Orthorhombic Li2PdF3Cl from first principles

Li2PdF3Cl was modelled from K2PdF3Cl (Amm2; itself a constructed crystal) by replacing K by Li.

Method
Structure relaxed by r2SCAN in our DFT code. Relaxed separately: the hybrid HSE06 (our DFT code) and PBEsol (our DFT code).

Computing times, on virtual CPUs of a shared AMD EPYC server
Method | k-points | One run
r2SCAN (our DFT code) | 8×5×5 | 34 s on 1 CPU
PBEsol (our DFT code) | 8×5×5 | 23 s on 1 CPU
r2SCAN+D3(BJ)-ATM (our DFT code) | 8×5×5 | 26 s on 1 CPU
HISS (our DFT code) | 5×3×3 | 35 s on 1 CPU
HSE06 (our DFT code) | 5×3×3 | 34 s on 1 CPU
PBEsol+DMFT (w2dynamics) | 12×6×6 | not given
One run is the wall time to compute the 7-atom cell from scratch, at fixed geometry with those k-points, plus any analysis of its bands, orbitals and charges, which differs between methods. Semilocal runs correct the energies, forces and stresses of HISS (our DFT code) and HSE06 (our DFT code) for a coarse k-mesh, and a single run's time leaves them out. DMFT's k-points and times are for primitive cells, which can have fewer atoms, and one run covers its bands and all the iterations of its loop.

An atom moved by 1.0 Å as the cell relaxed, so its bonds may not be those that it was built with. A machine-learned potential finds that this structure, once disturbed, distorts and gains at least 83 meV per atom. The HSE06 k-mesh is coarse, which can put its gap about 0.05 eV off.

Properties
Band gap (eV): r2SCAN gives 0.39, HSE06 gives 2.13, PBEsol gives 0.03
Formation energy (eV/atom): r2SCAN gives −2.051, HSE06 gives −2.010, PBEsol gives −1.866
Volume per atom (Å³): r2SCAN gives 14.02, HSE06 gives 14.33, PBEsol gives 13.81
Highest TO phonon at Γ (cm⁻¹): r2SCAN gives 512, PBEsol gives 515

In r2SCAN the gap is indirect; the valence edge is mainly Pd d; the conduction edge is mainly Pd d. The hybrid HISS in our DFT code disagrees on the band gap, giving 3.25 eV. mBEEF in the program VASP has no result, as its relaxation didn't settle in 14 steps. Dynamical mean-field theory (PBEsol+DMFT in w2dynamics; U = 5.2 eV and J = 0.7 eV on Pd d; a static U of 4 eV on Cl p and 12 eV on F p) describes the paramagnet at 600 K. Such results depend on U and J, and some true Mott insulators stay metals. The paramagnet is a bad metal, in which d electrons of Pd scatter too strongly to form quasiparticles, so it has no mass enhancement. It has no large unscreened d moment.

Stability
At 0 K, r2SCAN finds it unstable, with imaginary vibration at the zone centre (down to 102i cm⁻¹).

Structure
{"space_group": "Amm2 (No. 38)", "abc_angstrom": [3.059, 9.171, 6.999], "angles": [90, 90, 90], "sites": [["F", "2b", 0.5, 0, 0.0269], ["F", "4e", 0.5, 0.2171, 0.3246], ["Cl", "2b", 0.5, 0, 0.6389], ["Li", "4d", 0, 0.3372, 0.3712], ["Pd", "2b", 0.5, 0, 0.3189]]}

Pd has 1 Cl at 2.24 and 3 F at 1.99 to 2.04 Å.